Relaxed structures: amorphous Zn52Ge21W20Si7 oxide

A learned potential made each cell by melting and quenching, and DFT then relaxed it at 0 K.

A cell of the glass, with its volume free (Ge8O62Si3W7Zn19), relaxed in r2SCAN+rVV10:
99
Lattice="10.9217 0 0 0 10.9217 0 0 0 10.9217" pbc="T T T"
O 1.111 2.355 0.115
O 0.55 7.336 0.235
O 5.696 1.17 0.423
W 5.552 2.978 0.37
O 8.453 6.817 0.619
O 9.457 9.752 0.735
O 7.126 3.634 0.766
Zn 7.016 5.543 1.148
O 3.137 0.955 1.335
O 5.406 6.711 1.274
Zn 0.146 8.957 1.42
Ge 7.841 9.789 1.445
O 4.323 3.679 1.489
Zn 10.003 6.298 1.545
Zn 3.935 5.635 2.059
O 7.547 0.438 2.19
O 2.031 5.247 2.253
O 1.279 10.118 2.418
O 10.294 4.709 2.551
O 5.143 9.998 2.645
O 7.739 8.605 2.74
Zn 3.274 10.087 2.673
O 10.71 7.579 2.838
Zn 3.194 2.205 2.884
O 1.337 2.677 2.999
Zn 6.261 7.307 3.03
O 7.221 5.504 3.091
Ge 6.117 0.386 3.222
W 0.918 4.374 3.356
O 7.976 2.886 3.467
O 10.157 0.535 3.623
O 5.144 1.858 3.556
O 4.593 6.363 3.754
Zn 9.269 8.251 3.868
O 2.858 8.517 3.984
Si 7.478 4.259 4.096
W 0.766 10.752 4.144
O 2.647 0.436 4.173
Zn 1.237 7.436 4.185
O 3.577 3.653 4.42
Zn 9.075 1.875 4.536
O 6.789 0.104 4.821
O 1.339 5.543 4.803
Ge 4.149 7.669 4.818
Si 4.915 2.875 4.91
O 0.242 9.2 4.899
O 10.784 3.212 5.021
O 6.174 3.873 5.043
O 5.894 8.217 5.001
O 8.623 4.836 5.135
O 8.573 7.805 5.563
O 0.796 0.896 5.724
Zn 3.117 5.014 5.826
Ge 6.25 9.738 5.9
Zn 3.396 0.406 6
O 4.583 1.981 6.241
Ge 8.43 6.161 6.208
O 3.515 6.957 6.273
O 9.028 1.368 6.449
O 4.647 9.916 6.503
W 0.4 2.538 6.638
O 1.977 3.309 6.815
O 7.589 10.054 7.027
O 9.976 6.239 7.112
Zn 9.144 8.758 7.133
O 7.04 6.021 7.213
O 4.477 4.671 7.351
O 2.39 10.395 7.43
Zn 5.029 6.556 7.501
O 10.258 3.68 7.687
W 7.823 1.05 7.84
Zn 3.872 2.944 7.917
O 7.339 2.749 8.005
O 0.448 1.39 8.154
Zn 6.378 4.425 8.211
O 10.514 9.535 8.176
Si 10.366 5.167 8.261
Zn 3.793 9.315 8.306
Ge 0.92 10.626 8.289
O 6.153 0.462 8.685
O 5.076 7.967 8.735
O 0.985 5.463 8.779
O 2.124 8.108 8.919
O 8.515 8.082 8.941
O 8.84 0.663 9.207
O 3.202 1.84 9.34
O 9.4 5.339 9.526
O 5.213 3.49 9.648
O 6.651 5.789 9.825
Ge 8.195 6.614 9.793
Zn 9.291 9.683 9.76
W 1.713 6.75 9.9
O 1.214 10.591 10.091
O 3.977 10.186 10.152
Ge 5.617 10.685 10.205
Zn 5.185 7.207 10.407
O 3.21 6.188 10.623
W 2.246 1.13 10.677
O 6.824 9.576 10.91

A cell of the glass, with its volume free (Ge8O64Si2W8Zn20), relaxed in r2SCAN+rVV10:
102
Lattice="11.3248 0 0 0 11.3248 0 0 0 11.3248" pbc="T T T"
O 9.176 8.48 0.172
O 0.674 9.101 0.234
O 7.214 5.9 0.536
O 10.91 6.338 0.453
Ge 2.972 6.777 0.72
O 6.547 9.073 0.657
O 0.666 3.992 0.777
Si 0.755 2.385 1.029
O 8.66 0.293 1.097
O 4.334 5.768 1.13
Zn 7.727 7.54 1.169
W 4.959 9.796 1.348
O 10.602 1.884 1.42
O 2.92 10.295 1.619
O 1.886 7.128 2.038
Zn 1.18 8.997 2.19
O 1.791 2.079 2.269
Zn 0.54 5.73 2.394
O 5.7 11.012 2.384
O 4.602 8.434 2.501
W 9.617 0.353 2.728
O 11.266 11.017 2.734
O 10.717 8.426 2.813
Zn 2.076 0.131 2.882
O 1.949 4.575 3.043
O 8.019 7.499 3.086
O 10.368 5.777 3.59
O 8.516 10.515 3.554
W 2.6 3.128 3.801
W 9.654 7.417 3.785
O 9.476 1.683 3.923
O 1.874 9.719 4.037
O 3.261 1.176 4.05
O 4.269 3.693 4.146
Zn 3.686 8.748 4.139
Zn 6.619 10.509 4.211
O 4.778 10.173 4.868
Zn 5.754 2.995 5.008
O 5.977 1.092 5.216
O 1.578 3.073 5.233
Ge 4.186 0.412 5.428
O 3.033 7.471 5.385
O 9.644 7.988 5.469
Ge 1.344 10.222 5.645
O 0.347 0.359 5.653
O 7.289 3.918 5.652
Zn 9.978 1.275 5.765
O 7.054 9.432 5.977
O 2.759 11.019 6.398
Zn 1.714 1.592 6.515
O 3.773 1.983 6.477
O 0.814 8.907 6.665
O 6.132 6.756 6.835
O 8.828 0.177 6.923
Zn 7.023 0.788 6.886
O 9.891 2.947 6.871
O 0.839 6.171 6.898
O 9.3 5.513 7.012
W 2.449 6.913 6.967
W 8.342 4.011 7.089
Zn 10.064 8.842 7.084
W 6.844 8.308 7.331
O 3.523 5.572 7.375
O 5.388 0.41 7.852
O 8.454 8.033 8.023
Ge 4.444 1.88 8.111
O 7.714 2.377 8.054
Zn 5.353 5.338 8.071
Zn 10.677 6.156 8.161
O 1.131 1.846 8.323
O 5.328 3.351 8.303
O 2.72 8.102 8.354
O 10.511 10.075 8.471
Zn 10.821 2.823 8.628
O 7.392 4.712 8.568
O 5.727 9.03 8.589
Ge 9.296 11.293 8.64
Zn 1.006 9.291 8.682
O 11.189 7.619 9.334
O 11.144 4.595 9.362
O 9.991 1.306 9.534
O 3.425 1.662 9.498
Zn 4.316 8.046 9.514
O 7.897 10.676 9.504
O 1.85 10.85 9.516
Si 1.886 1.141 9.578
Zn 5.868 10.878 9.565
O 5.202 6.357 9.73
W 6.892 3.065 9.775
O 6.361 1.446 10.179
O 8.399 3.297 10.705
O 2.145 5.914 10.687
O 5.663 3.919 10.845
Ge 0.56 5.196 10.814
O 1.293 1.666 11.006
Ge 10.767 7.991 11.02
O 4.595 10.553 10.97
Zn 2.475 9.977 11.09
Zn 9.324 1.748 11.29
Ge 5.646 5.634 11.279
O 3.581 8.254 11.289
Zn 8.133 10.087 11.321

A cell of the glass, with its volume free (Ge8O62Si3W7Zn19), relaxed in r2SCAN+rVV10:
99
Lattice="11.0193 0 0 0 11.0193 0 0 0 11.0193" pbc="T T T"
Zn 4.954 0.964 0.077
O 3.821 5.533 0.211
Zn 5.712 6.127 0.378
O 7.486 7.065 0.539
Ge 0.572 3.056 0.704
O 2.196 3.618 0.862
O 4.56 2.745 0.982
O 9.816 8.661 0.963
O 4.174 10.507 0.997
O 8.489 2.671 1.053
O 0.448 1.401 1.281
O 1.206 6.582 1.323
Zn 6.429 3.033 1.435
Ge 8.952 4.392 1.448
O 6.598 1.015 1.895
Si 3.333 3.169 1.985
O 10.684 3.989 1.979
O 7.288 4.681 2.061
Zn 10.716 7.233 2.211
O 3.35 8.11 2.295
O 9.207 6.021 2.384
O 5.616 6.538 2.366
O 9.289 0.288 2.502
W 3.419 9.832 2.472
Zn 9.015 9.477 2.581
O 1.638 10.339 2.641
O 2.852 1.773 2.709
Ge 1.252 1.031 2.798
O 3.572 4.327 3.017
W 7.356 6.476 2.996
W 7.893 1.207 3.137
O 7.749 8.229 3.226
O 10.574 8.697 3.463
O 6.091 2.655 3.727
O 8.666 2.74 3.708
Zn 4.424 5.77 3.773
Zn 10.468 3.287 3.858
O 4.16 10.306 4.013
O 0.5 1.617 4.239
O 7.501 0.215 4.592
O 7.153 5.885 4.599
O 10.729 6.429 4.905
O 4.153 7.276 4.937
Ge 10.589 8.201 5.107
W 5.818 2.977 5.439
O 4.719 4.408 5.593
Zn 2.376 7.142 5.649
O 10.72 3.735 5.712
O 1.178 8.604 5.726
Zn 4.504 10.77 5.909
Zn 7.644 9.815 5.956
O 4.962 1.589 6.136
O 9.244 8.668 6.127
O 5.747 9.25 6.056
Zn 0.696 2.094 6.185
Ge 0.105 5.336 6.242
O 7.374 3.074 6.292
O 1.881 5.45 6.325
Si 4.877 7.903 6.266
Zn 3.268 4.281 6.999
O 5.757 6.765 6.965
O 10.349 1.082 7.14
O 2.255 2.618 7.239
Zn 8.536 1.876 7.254
O 3.579 8.198 7.281
O 3.06 10.931 7.287
Zn 1.893 9.396 7.382
O 7.609 0.084 7.542
O 10.347 5.941 7.665
Zn 9.781 7.952 7.941
O 0.161 9.434 8.225
Ge 2.705 1.302 8.345
Si 5.728 5.933 8.342
O 4.559 4.764 8.385
O 7.256 5.369 8.408
Ge 10.765 0.091 8.568
O 8.441 2.857 8.94
O 8.17 8.831 8.9
O 5.515 9.894 9.022
O 1.259 0.758 9.221
Zn 4.289 8.439 9.17
W 7.147 10.552 9.262
O 3.879 1.839 9.521
Zn 10.551 5.208 9.486
Ge 7.681 4.226 9.644
O 5.474 6.96 9.579
O 9.402 0.194 9.67
O 1.459 5.642 9.675
O 9.809 7.203 9.81
O 6.661 1.059 10.085
Zn 4.357 3.69 10.076
O 10.889 3.237 10.178
O 2.751 8.102 10.293
Zn 9.244 1.9 10.497
O 6.24 4.181 10.648
O 8.943 4.938 10.723
W 8.59 8.195 10.74
W 2.322 6.494 10.958
O 7.55 9.771 11.006

A cell of the glass, with its volume free (Ge8O64Si2W8Zn20), relaxed in r2SCAN+rVV10:
102
Lattice="10.991 0 0 0 10.991 0 0 0 10.991" pbc="T T T"
Zn 10.065 8.837 0.044
O 6.022 10.902 0.01
O 10.482 4.702 0.242
O 8.595 10.071 0.202
O 4.081 3.567 0.263
O 7.528 5.949 0.261
Zn 4.024 10.363 0.367
O 4.802 6.271 0.557
Zn 3.068 7.212 0.558
Zn 9.414 6.2 0.805
Zn 1.412 4.949 0.904
W 10.306 2.645 1.089
W 7.102 10.016 1.105
O 6.585 8.314 1.205
O 2.837 0.763 1.332
O 1.057 3.044 1.308
O 1.497 6.843 1.542
Zn 1.034 10.78 1.635
O 10.476 0.973 1.688
Ge 6.326 6.392 1.662
O 10.053 7.802 1.685
Ge 4.371 3.984 1.968
O 5.997 4.614 2.239
O 9.222 3.421 2.281
O 4.628 10.206 2.261
O 2.944 4.788 2.466
Si 0.506 7.76 2.476
O 7.472 0.053 2.578
O 1.121 9.222 2.688
O 4.671 2.416 2.757
O 7.815 6.386 2.755
Ge 3.873 0.765 2.868
Zn 7.901 4.464 3.282
O 5.543 7.058 3.263
Zn 4.493 8.715 3.541
O 0.327 6.841 3.845
Zn 1.983 5.559 3.99
O 2.67 0.972 4.119
O 6.442 9.161 4.202
O 5.332 0.666 4.341
O 3.073 7.202 4.299
Ge 6.884 10.817 4.275
Zn 5.645 2.597 4.539
O 7.526 2.91 4.479
W 6.997 7.239 4.616
Zn 1.466 2.277 4.789
O 8.589 7.988 4.885
O 3.528 9.568 5.019
O 1.456 4.104 5.077
O 7.433 5.55 5.088
O 10.58 1.662 5.173
O 8.123 0.469 5.277
Zn 10.43 7.664 5.322
W 8.947 2.26 5.59
O 0.955 9.021 5.723
Zn 3.655 0.374 5.808
O 9.543 4.054 5.775
W 2.579 8.129 5.784
O 4.515 2.66 6.123
O 5.95 7.461 6.152
Zn 0.403 4.616 6.529
O 1.886 6.528 6.526
O 2.142 1.414 6.749
Zn 8.09 4.902 6.805
O 5.144 10.969 7.006
O 6.158 4.591 7.054
O 3.688 8.283 7.241
Zn 10.971 9.725 7.24
O 8.491 2.197 7.293
O 10.089 7.969 7.298
W 5.084 3.353 7.692
O 0.232 3.037 7.928
Ge 5.306 7.587 7.895
O 10.415 0.405 8.035
W 0.996 1.408 8.131
O 0.063 5.627 8.221
O 1.727 10.334 8.223
Zn 2.282 6.211 8.41
O 5.915 2.023 8.515
O 6.896 7.008 8.534
O 3.593 3.852 8.629
Si 10.601 7.151 8.608
O 8.485 4.798 8.69
O 4.256 6.387 8.724
W 5.626 10.919 8.7
O 7.426 10.976 8.749
O 5.448 9.102 8.893
Zn 8.81 1.219 8.998
O 1.104 7.802 9.044
Zn 10.209 4.171 9.372
Ge 7.212 5.633 9.542
O 4.096 0.525 9.632
O 5.879 4.461 9.632
Ge 1.729 9.363 9.665
O 1.578 1.648 9.78
O 9.662 7.308 9.899
Ge 4.241 5.073 10.099
O 2.518 5.586 10.34
O 9.603 2.345 10.359
O 3.147 8.871 10.567
Zn 3.184 1.962 10.741
O 0.567 10 10.797

A cell of the glass, with its volume free (Ge8O62Si3W7Zn19), relaxed in r2SCAN+rVV10:
99
Lattice="10.8991 0 0 0 10.8991 0 0 0 10.8991" pbc="T T T"
O 4.77 9.677 0.113
O 4.274 3.782 0.182
O 0.017 0.12 0.325
O 8.695 1.848 0.251
Zn 10.29 6.26 0.313
O 8.214 9.074 0.38
O 1.598 5.892 0.466
O 9.75 4.331 0.865
Zn 6.997 1.161 1.034
O 6.82 3.47 1.015
Zn 0.508 9.295 1.232
Si 5.231 3.239 1.386
O 2.6 10.858 1.404
W 3.865 8.792 1.496
O 5.169 1.62 1.606
O 4.682 7.225 1.788
O 2.126 8.396 2.036
Ge 8.025 9.235 2.104
Zn 2.314 6.251 2.211
O 9.724 6.779 2.179
O 1.45 2.428 2.495
Zn 0.028 3.707 2.452
O 9.791 9.595 2.461
O 7.39 10.837 2.462
O 4.66 4.015 2.712
O 4.586 9.685 2.847
W 2.167 0.86 2.863
O 7.144 8.107 3.081
Zn 5.634 0.493 3.281
O 0.999 5.303 3.363
O 9.724 1.606 3.576
Zn 5.393 6.885 3.665
O 0.909 10.746 3.727
Ge 9.991 10.828 3.743
W 10.189 6.282 3.814
O 3.565 1.042 3.944
O 6.636 2.444 3.916
O 9.672 4.412 3.853
O 3.31 6.635 3.946
Ge 5.458 3.69 4.269
O 0.541 7.589 4.253
Zn 8.432 2.728 4.385
O 6.158 5.279 4.568
O 8.757 6.762 4.868
Zn 7.663 8.438 4.92
O 9.105 9.918 4.972
O 5.962 0.003 5.174
W 1.999 6.622 5.237
O 4.559 3.033 5.609
O 5.841 7.78 5.599
Zn 7.683 5.329 5.75
Zn 4.364 1.023 5.844
Zn 10.546 3.962 5.828
O 0.19 5.821 5.956
O 0.967 2.671 6.072
O 8.631 3.691 6.141
O 2.665 5.231 6.226
O 2.384 7.934 6.268
O 0.152 10.836 6.44
Si 6.892 0.089 6.473
Zn 2.865 3.296 6.499
O 8.304 0.906 6.662
O 7.479 9.466 6.855
O 2.867 1.171 6.989
O 10.011 8.292 7.042
W 9.523 9.965 6.998
Ge 1.147 1.247 7.126
O 7.349 6.322 7.382
W 5.764 7.702 7.422
O 5.826 0.772 7.497
Zn 8.377 2.636 7.711
Zn 10.825 6.664 7.74
O 4.649 6.428 7.808
O 4.855 9.127 8
Zn 2.98 5.588 8.195
O 3.102 3.719 8.487
O 0.288 1.635 8.614
O 9.419 10.366 8.701
O 1.547 6.646 8.806
Ge 5.999 1.369 9.142
O 6.95 2.818 9.091
Ge 7.908 6.394 9.076
O 6.818 7.827 9.143
O 1.908 10.488 9.086
O 9.307 3.638 9.157
O 9.619 6.463 9.264
Zn 3.547 9.672 9.365
O 4.338 1.371 9.632
Ge 3.366 2.82 9.942
Ge 1.086 0.794 10.001
O 6.933 0.223 10.08
O 7.427 5.271 10.306
Si 1.67 7.189 10.35
Zn 6.497 9.234 10.38
O 3.034 8.047 10.497
Zn 9.087 10.804 10.555
O 1.929 2.189 10.695
W 8.421 3.616 10.702
O 0.308 8.009 10.727

A cell of the glass, with its volume free (Ge7O64Si3W8Zn20), relaxed in r2SCAN+rVV10:
102
Lattice="10.8612 0 0 0 10.8612 0 0 0 10.8612" pbc="T T T"
Zn 8.538 0.527 0.048
O 3.062 2.2 0.372
O 6.33 3.434 0.381
O 8.831 4.397 0.567
O 5.28 0.821 0.652
O 6.864 7.438 0.796
W 4.178 4.198 0.864
O 4.946 5.744 1
Si 7.705 3.42 1.259
O 2.502 4.541 1.275
O 8.425 1.948 1.369
W 8.285 8.283 1.374
O 7.923 10.093 1.423
Zn 10.55 5.139 1.476
Zn 4.111 8.449 1.635
O 2.708 9.903 1.686
O 0.376 0.769 1.789
Zn 1.776 2.634 1.873
O 9.771 6.906 1.915
Zn 6.27 0.111 2.163
O 4.604 3.286 2.408
O 0.104 3.493 2.551
O 5.546 9.255 2.6
W 1.369 10.445 2.71
Zn 9.816 1.807 2.844
O 7.279 3.845 2.794
O 3.183 7.342 2.914
O 0.267 9.008 2.88
O 2.556 1.319 3.132
O 8.357 8.199 3.272
O 5.969 6.848 3.501
O 6.436 1.376 3.609
Ge 5.74 2.948 3.705
O 0.75 6.31 3.708
Ge 10.08 7.432 3.656
Zn 7.248 5.551 3.774
O 2.686 4.691 4.241
Zn 0.796 4.079 4.272
W 5.987 8.473 4.337
O 9.071 5.866 4.407
W 2.514 6.697 4.385
O 9.605 0.789 4.457
O 1.506 10.617 4.601
O 5.823 4.348 4.837
O 7.016 9.873 4.803
Zn 7.793 0.73 4.948
Ge 2.595 1.38 4.929
O 4.213 2.552 4.957
O 4.353 8.795 4.956
O 10.143 8.275 5.279
O 1.383 2.532 5.44
Ge 4.052 4.377 5.439
Zn 10.552 10.246 5.4
O 1.894 7.971 5.452
O 3.909 6.189 5.599
O 0.356 4.979 6.049
Ge 9.496 5.272 6.044
O 6.665 7.582 5.956
O 8.991 3.545 6.129
O 3.351 0.553 6.304
Zn 8.536 8.016 6.281
O 6.903 1.661 6.454
Zn 3.707 9.52 6.583
Zn 5.023 1.334 6.838
Zn 0.578 3.245 7.045
Ge 7.728 2.997 7.212
O 3.771 4.016 7.174
O 8.612 6.208 7.204
Zn 1.057 8.011 7.163
Zn 6.505 6.192 7.291
O 8.429 9.688 7.313
O 0.419 9.901 7.34
O 5.51 10.196 7.357
O 6.548 4.218 7.667
O 0.059 1.613 7.902
O 2.946 8.387 7.899
W 6.945 9.684 8.31
Si 3.831 5.011 8.475
O 4.954 6.167 8.507
O 0.197 6.954 8.45
O 2.355 5.562 8.749
W 0.583 0.176 8.784
O 0.096 4.202 8.764
O 4.942 1.755 8.895
O 8.196 2.585 8.88
O 6.692 8.044 8.958
Si 0.798 5.621 9.157
O 2.244 0.756 9.287
Zn 6.214 3.278 9.365
Ge 2.971 8.75 9.593
O 7.198 10.842 9.617
Zn 9.405 3.771 9.724
O 4.222 4.097 9.796
O 4.158 10.048 9.833
O 1.325 9.264 9.945
O 10.179 0.147 10.023
Zn 5.508 7.004 10.243
W 4.042 0.986 10.26
Zn 0.114 7.827 10.36
O 0.524 5.92 10.733
O 9.264 8.407 10.737
O 3.694 7.67 10.753
